Relaxed structures from a DFT study of these cases:
- N on O's site with added F near the interface of amorphous Al2O3 on amorphous InGaZnO4
- N on O's site near the interface of amorphous Al2O3 on amorphous InGaZnO4

They can include metastable forms and reference structures, such as a clean host or a free molecule. Learned potentials proposed many of the starting structures, and made any amorphous part.

A periodic cell (Al52FGa20In20NO157Zn20, charge +3, net moment 1 μB), relaxed in HSE06:
271
Lattice="11 0 0 0 11 0 0 0 25.6374" pbc="T T T"
O 7.592 9.412 0.234
O 0.254 9.891 0.213
Ga 8.304 3.701 0.297
In 2.561 3.898 0.47
Zn 6.94 0.182 0.634
Zn 3.529 0.538 0.636
O 5.72 7.135 0.717
Ga 5.655 5.211 1.034
In 10.96 6.094 1.049
In 9.434 9.025 1.041
O 9.003 5.262 1.073
In 3.52 7.432 1.076
O 1.368 7.7 1.096
O 5.813 3.111 1.16
O 3.817 5.337 1.256
O 3.372 9.775 1.484
O 3.04 2.17 1.62
O 9.096 2.605 1.56
Zn 0 2.856 1.632
O 0.404 0.926 1.71
Zn 1.507 9.669 1.767
O 0.941 4.466 2.135
O 5.863 0.166 2.348
O 9.797 7.456 2.456
O 8.844 10.48 2.485
Ga 5.82 2.007 2.558
O 6.394 5.338 2.785
Zn 8.606 5.703 2.959
O 4.276 7.682 3.026
Ga 10.418 0.205 3.069
In 4.29 9.835 3.35
Ga 2.823 1.955 3.411
Zn 8.834 2.74 3.447
O 0.524 9.697 3.461
O 1.381 6.761 3.684
O 7.166 1.954 3.82
Ga 10.976 7.904 3.803
O 4.606 2.532 3.869
Ga 1.508 4.906 3.86
In 6.122 7.159 3.865
Zn 5.071 4.516 3.996
O 2.909 0.271 4.063
In 7.386 10.828 4.109
O 9.435 4.37 4.237
O 1.677 3.003 4.347
O 10.186 1.427 4.408
O 6.041 9.219 4.417
O 3.317 5.076 4.558
Zn 3.14 7.061 4.559
O 7.965 6.687 4.704
Zn 1.709 10.046 5.049
O 3.215 8.881 5.224
O 8.814 10.1 5.442
Ga 5.628 2.206 5.496
Zn 10.949 3.187 5.468
O 6.193 3.991 5.571
O 10.675 8.077 5.57
O 0.9 4.969 5.751
O 5.142 6.726 5.759
O 6.42 0.642 5.901
In 8.336 4.739 5.948
In 8.671 8.114 6.149
In 2.7 3.937 6.27
In 4.994 8.702 6.315
In 9.819 0.657 6.359
O 3.974 2.18 6.517
Zn 0.248 6.531 6.622
O 0.861 10.694 6.732
O 9.476 2.824 6.756
Zn 2.366 1.001 7.06
O 1.235 2.612 7.121
Zn 5.68 5.333 7.087
O 9.342 6.286 7.183
O 6.951 8.65 7.255
O 4.595 10.257 7.572
O 1.499 7.61 7.658
O 7.424 4.472 7.827
In 6.659 10.845 7.824
O 3.999 4.363 7.917
O 8.612 0.633 8.026
Ga 0.797 9.274 7.982
Ga 4.332 2.474 8.414
In 8.08 2.633 8.507
O 6.045 1.804 8.645
O 10.143 9.098 8.767
O 3.08 1.113 8.893
In 0.241 2.981 8.881
Zn 8.714 5.528 8.902
O 5.781 6.171 8.926
Ga 3.813 10.149 9.207
In 6.694 8.024 9.26
Zn 1.998 7.197 9.402
O 2.005 9.676 9.427
O 9.515 3.852 9.622
Ga 4.438 5.148 9.615
O 10.802 1.11 9.712
O 4.65 8.542 9.708
O 7.233 9.967 9.711
O 1.686 3.87 10.034
In 9.108 10.869 9.995
Zn 1.53 0.464 10.112
O 4.504 3.33 10.248
O 8.392 7.004 10.176
Ga 10.014 7.973 10.255
O 3.248 6.261 10.444
O 0.419 6.847 10.542
F 4.674 0.037 10.614
O 7.961 1.721 10.571
Zn 6.006 1.793 10.709
Ga 2.892 2.97 11.191
Ga 4.476 7.613 11.26
O 9.816 9.414 11.424
O 2.119 1.381 11.695
In 9.181 2.899 11.733
In 1.116 5.213 11.656
O 5.557 6.254 11.895
Zn 7.551 6.357 11.972
O 10.98 3.6 12.366
O 8.213 4.64 12.443
N 2.81 8.025 12.37
O 5.183 1.632 12.47
O 2.858 4.246 12.486
O 5.066 8.852 12.582
Zn 5.135 10.749 12.653
O 10.021 1.175 12.888
Ga 0.845 1.443 13.033
Zn 4.444 5.076 13.005
O 2.722 7.035 13.069
O 7.963 7.962 13.144
Ga 9.512 9.032 13.182
Ga 1.794 9.268 13.475
O 0.254 8.292 13.615
O 0.53 5.649 13.705
Ga 5.906 2.345 13.943
O 7.729 2.393 13.933
Ga 6.387 8.574 13.887
O 1.499 10.936 14
O 5.859 4.216 14.09
Al 7.898 4.226 14.114
Al 0.081 4.029 14.175
O 6.339 10.388 14.241
O 1.046 2.581 14.409
O 9.42 10.034 14.685
Al 0.479 6.97 14.802
In 9.247 1.158 14.876
O 9.477 3.878 14.936
O 2.97 9.137 14.987
O 7.528 5.686 15.12
O 3.997 5.832 15.188
O 5.629 7.63 15.348
O 5.338 1.618 15.549
Al 5.747 5.536 15.479
Al 3.619 7.565 15.597
Al 6.208 0.072 15.841
O 1.913 6.859 15.791
O 10.112 7.289 15.829
Al 1.992 10.492 15.757
O 3.07 3.49 15.911
Al 1.421 2.581 16.147
O 0.674 4.339 16.13
Al 2.415 5.117 16.082
Al 9.775 9.068 16.137
Al 8.51 6.614 16.303
O 7.843 0.448 16.351
O 2.299 1.07 16.364
O 8.108 8.409 16.419
O 0.46 9.73 16.382
O 10.524 1.946 16.543
Al 4.55 2.88 16.564
Al 9.8 3.644 16.748
O 5.684 4.256 16.787
O 5.477 9.812 16.847
Al 6.459 8.247 16.997
O 8.025 2.946 17.327
O 8.979 5.212 17.318
O 6.836 6.458 17.445
O 3.922 7.728 17.396
Al 7.235 4.506 17.642
O 2.709 10.165 17.639
Al 7.884 1.294 17.885
O 2.474 5.283 17.871
O 4.264 2.042 18.043
Al 4.187 9.38 17.952
O 1.535 2.626 18.096
Al 0.95 9.625 18.084
Al 2.62 1.123 18.198
Al 2.681 6.918 18.4
O 10.147 9.143 18.545
O 10.344 3.572 18.551
O 1.327 7.998 18.61
O 6.459 0.601 18.695
Al 10.882 1.834 18.655
Al 1.141 4.338 18.673
O 0.882 0.234 18.838
O 9.316 0.891 18.827
O 6.664 8.538 18.783
O 0.13 5.782 19.09
Al 7.206 6.846 19.237
Al 10.661 7.482 19.243
Al 9.423 5.064 19.267
O 7.44 4.808 19.39
O 8.952 6.894 19.445
Al 5.104 1.573 19.532
O 4.515 9.4 19.704
Al 9.458 10.354 19.671
Al 6.363 10.019 19.846
O 3.314 0.916 19.916
O 3.467 6.774 19.959
O 1.912 4.221 20.343
O 5.942 6.431 20.423
O 0.444 1.923 20.458
O 5.967 2.843 20.503
O 7.984 10.207 20.539
Al 0.972 0.213 20.726
Al 6.137 4.658 20.82
Al 4.84 7.799 20.782
O 5.545 0.395 20.919
O 2.098 9.791 20.883
O 9.704 4.637 20.983
Al 2.948 5.479 21.012
Al 3.767 10.545 20.982
O 0.11 7.545 21.054
O 10.47 10.314 21.071
Al 1.342 2.975 21.473
O 6.172 8.836 21.492
O 4.338 4.607 21.673
Al 6.574 1.67 21.846
Al 10.978 5.64 21.838
Al 1.743 8.29 21.855
O 1.677 6.365 21.961
O 3.603 8.176 22.069
O 8.238 2.304 22.244
Al 7.591 9.622 22.162
O 7.146 4.833 22.338
Al 8.781 4.116 22.405
O 0.984 0.491 22.526
O 2.715 2.43 22.496
O 0.51 4 22.622
O 3.859 10.906 22.785
Al 4.144 3.368 22.932
Al 10.603 10.247 22.878
O 6.988 0.093 23.037
O 9.066 9.046 22.966
O 5.602 2.393 23.145
O 9.76 5.929 23.084
Al 2.458 0.843 23.313
O 0.786 8.895 23.281
O 5.017 6.394 23.687
Al 4.164 7.871 23.691
Al 6.571 5.724 23.757
Al 9.251 7.441 23.762
Al 5.349 10.781 23.752
Al 8.672 1.665 23.858
O 9.978 0.498 24.161
O 9.31 3.502 24.158
O 7.569 7.133 24.209
Al 0.093 3.883 24.305
O 5.368 9.084 24.28
O 4.051 3.436 24.69
O 2.804 7.984 24.75
O 2.117 0.503 24.952
Al 5.701 2.585 25.025
Al 1.037 8.388 25.011
O 6.695 4.553 25.12
O 5.2 0.763 25.226
O 7.5 1.913 25.171
O 1.013 5.097 25.152
O 10.275 7.641 25.184
Al 6.551 8.165 25.242
O 0.563 2.54 25.319
Al 0.418 0.719 25.492

A periodic cell (Al52Ga20In20O158Zn20), relaxed in r2SCAN:
270
Lattice="11 0 0 0 11 0 0 0 25.6374" pbc="T T T"
Ga 8.281 3.712 0.298
O 7.58 9.468 0.282
O 0.26 9.899 0.265
In 2.555 3.918 0.508
Zn 6.856 0.221 0.626
Zn 3.544 0.502 0.635
O 5.715 7.185 0.766
O 8.967 5.296 1.049
Ga 5.677 5.269 1.067
In 10.938 6.115 1.103
In 3.546 7.483 1.126
In 9.412 9.071 1.116
O 5.846 3.169 1.199
O 1.367 7.7 1.159
O 3.828 5.351 1.359
O 3.064 2.158 1.616
O 9.021 2.626 1.612
O 3.339 9.785 1.569
Zn 10.933 2.848 1.673
O 0.365 0.926 1.755
Zn 1.471 9.634 1.856
O 0.87 4.455 2.187
O 5.763 0.23 2.298
O 9.728 7.473 2.523
Ga 5.8 2.038 2.588
O 8.826 10.425 2.716
O 6.397 5.486 2.851
Zn 8.491 5.759 2.895
O 4.293 7.733 3.134
Ga 10.408 0.245 3.171
Ga 2.852 1.968 3.407
In 4.343 9.904 3.421
Zn 8.802 2.801 3.511
O 0.496 9.697 3.564
O 1.214 6.723 3.784
O 7.108 1.972 3.918
O 4.594 2.633 3.896
Zn 4.95 4.658 3.95
Ga 10.839 7.923 3.944
Ga 1.329 4.859 3.952
O 2.948 0.315 4.146
In 6.122 7.306 4.083
O 9.242 4.508 4.23
O 1.671 2.967 4.339
O 10.044 1.499 4.422
Zn 2.993 7.12 4.549
In 7.544 10.92 4.464
O 3.194 5.155 4.596
O 6.022 9.409 4.646
O 7.982 6.965 4.89
Zn 1.705 10.141 5.111
O 3.147 8.873 5.3
Ga 5.739 2.379 5.502
O 6.128 4.203 5.507
Zn 0.033 2.717 5.585
O 10.66 8.011 5.733
O 0.691 4.73 5.827
In 8.157 5.037 5.88
O 8.919 10.195 5.854
O 5.201 6.782 5.951
O 6.588 0.905 6.173
In 2.679 3.91 6.26
O 4.16 2.376 6.622
In 8.707 8.242 6.56
In 4.769 8.697 6.611
Zn 0.14 6.353 6.674
O 0.999 10.527 6.867
O 1.433 2.375 7.082
O 9.725 2.394 7.159
In 9.997 0.25 7.285
Zn 2.753 0.875 7.287
Zn 5.597 5.373 7.27
O 9.239 6.289 7.338
O 1.601 7.236 7.627
O 6.848 8.843 7.582
O 7.383 4.375 7.735
O 4.173 10.51 7.658
O 3.812 4.701 7.937
Ga 0.972 8.928 7.919
In 6.316 10.965 8.014
In 8.063 2.556 8.512
Ga 4.376 2.884 8.471
O 10.17 8.928 8.472
O 8.334 0.329 8.645
In 0.227 3.046 8.694
O 4.309 7.991 8.651
O 6.003 1.972 8.762
Zn 2.927 6.502 8.762
Zn 8.437 5.545 8.994
O 3.12 1.714 9.215
O 6.041 5.965 9.292
O 1.941 9.711 9.318
O 10.862 1.025 9.37
Ga 3.781 9.61 9.412
In 6.388 8.034 9.487
O 9.456 3.903 9.59
Zn 1.643 0.489 9.909
O 1.603 4.029 9.884
O 5.619 10.059 9.931
Ga 9.972 7.976 10.092
O 8.249 7.162 10.198
O 4.633 3.492 10.373
Ga 4.892 5.288 10.54
O 0.233 6.796 10.488
In 9.301 0.278 10.597
O 7.917 1.899 10.734
Zn 5.963 1.964 10.727
O 3.341 6.385 10.683
Ga 2.808 2.957 10.889
O 9.688 9.388 11.322
O 2.073 1.387 11.539
O 3.45 9.326 11.462
In 9.209 3.209 11.639
In 1.172 5.335 11.557
Zn 7.573 6.469 12.04
Ga 4.273 7.498 11.965
Zn 5.267 10.316 11.979
O 5.907 8.461 12.122
O 5.454 5.946 12.189
O 5.22 1.184 12.268
O 0.057 3.544 12.319
O 2.825 4.148 12.354
O 10.079 0.964 12.524
O 8.111 4.706 12.467
Ga 2.161 9.156 12.837
Ga 0.875 1.333 12.867
Ga 9.765 8.983 13.135
O 8.306 7.811 13.322
O 0.527 8.301 13.305
Zn 4.292 4.659 13.421
O 3.218 7.701 13.448
O 0.552 5.604 13.595
Ga 6.004 1.904 13.739
O 1.665 10.722 13.682
O 7.847 2.19 13.802
O 5.879 3.733 13.941
Ga 6.688 8.527 13.879
Al 0.088 3.979 14.127
Al 7.721 4.072 14.08
O 6.452 10.317 14.092
O 0.788 2.306 14.384
Al 0.622 7.016 14.565
O 9.605 10.003 14.648
In 9.378 1.116 14.797
O 9.428 3.846 14.855
O 7.418 5.601 15.037
O 4.106 5.713 15.179
Al 3.612 7.522 15.238
O 5.692 7.649 15.238
O 3.251 9.343 15.441
Al 1.893 10.488 15.434
O 5.389 1.453 15.452
O 1.975 6.795 15.616
O 10.222 7.306 15.579
Al 6.343 10.98 15.715
O 3.077 3.393 15.763
Al 5.782 5.775 15.816
O 0.718 4.258 15.952
Al 2.447 5.068 16.035
Al 8.653 6.537 15.982
Al 1.406 2.49 16.107
Al 9.859 9.03 16.188
O 7.958 0.364 16.285
O 2.241 0.942 16.302
O 8.167 8.272 16.319
O 0.564 9.695 16.326
Al 4.607 2.786 16.416
O 10.509 1.913 16.544
Al 9.758 3.605 16.693
O 5.707 4.173 16.739
O 5.636 9.796 16.779
Al 6.519 8.235 17
Al 3.977 9.391 17.076
O 8.038 2.905 17.247
O 8.936 5.218 17.162
O 3.981 7.64 17.217
O 6.628 6.41 17.382
Al 7.245 4.45 17.61
Al 7.919 1.252 17.81
O 2.513 5.276 17.802
O 4.271 2.007 17.943
O 1.552 2.617 18.033
O 2.831 10.23 17.976
Al 1.075 9.653 18.06
Al 2.656 1.073 18.199
Al 2.792 6.939 18.36
O 10.161 9.151 18.405
O 10.324 3.565 18.486
O 1.377 7.983 18.493
O 6.468 0.63 18.593
Al 10.873 1.829 18.651
Al 1.19 4.347 18.662
O 6.801 8.541 18.728
O 0.849 0.251 18.819
O 9.297 0.87 18.826
O 0.138 5.778 18.882
Al 9.463 5.1 19.211
Al 7.224 6.839 19.193
Al 10.727 7.478 19.23
O 7.487 4.821 19.327
O 8.973 6.894 19.313
Al 5.108 1.603 19.494
Al 9.427 10.292 19.629
Al 6.334 10.076 19.658
O 3.347 0.99 19.947
O 4.666 9.36 19.859
O 3.454 6.767 19.971
O 1.906 4.253 20.346
O 0.447 1.947 20.437
O 5.984 2.899 20.446
O 5.949 6.442 20.365
O 7.926 10.094 20.482
Al 0.944 0.213 20.713
Al 6.148 4.694 20.82
Al 4.878 7.84 20.849
O 5.644 0.453 20.868
O 9.762 4.755 20.933
O 2.06 9.782 20.851
Al 3.75 10.502 20.905
O 0.125 7.529 20.964
Al 2.941 5.517 21.087
O 10.411 10.367 21.052
Al 1.298 3.016 21.485
O 4.37 4.633 21.686
Al 6.596 1.725 21.814
Al 0.022 5.836 21.801
Al 1.677 8.19 21.79
O 6.205 8.625 21.834
O 3.558 8.168 22.089
O 8.269 2.363 22.234
O 1.768 6.268 22.168
Al 7.576 9.603 22.152
O 7.198 4.89 22.324
Al 8.89 4.213 22.401
O 0.978 0.483 22.516
O 2.681 2.476 22.526
O 0.374 3.948 22.632
O 3.877 10.931 22.726
Al 4.13 3.402 22.941
Al 10.594 10.235 22.862
O 7.014 0.124 23.032
O 9.066 9.084 22.998
O 5.615 2.456 23.125
O 9.766 5.969 23.084
Al 2.464 0.842 23.286
O 0.768 8.873 23.285
Al 6.585 5.768 23.748
Al 4.146 7.9 23.7
Al 5.355 10.788 23.714
Al 8.663 1.68 23.847
O 5.017 6.422 23.764
Al 9.255 7.477 23.788
O 9.987 0.52 24.18
O 9.295 3.532 24.212
Al 0.088 3.888 24.335
O 7.584 7.153 24.284
O 5.306 9.139 24.387
O 4.048 3.474 24.711
O 2.807 8.019 24.811
O 2.122 0.508 24.944
Al 5.701 2.639 25.022
Al 1.036 8.395 25.026
O 6.672 4.579 25.117
O 5.173 0.812 25.182
O 7.483 1.933 25.169
O 1.004 5.109 25.195
O 10.266 7.663 25.237
Al 6.538 8.209 25.266
O 0.559 2.551 25.378
Al 0.422 0.723 25.511
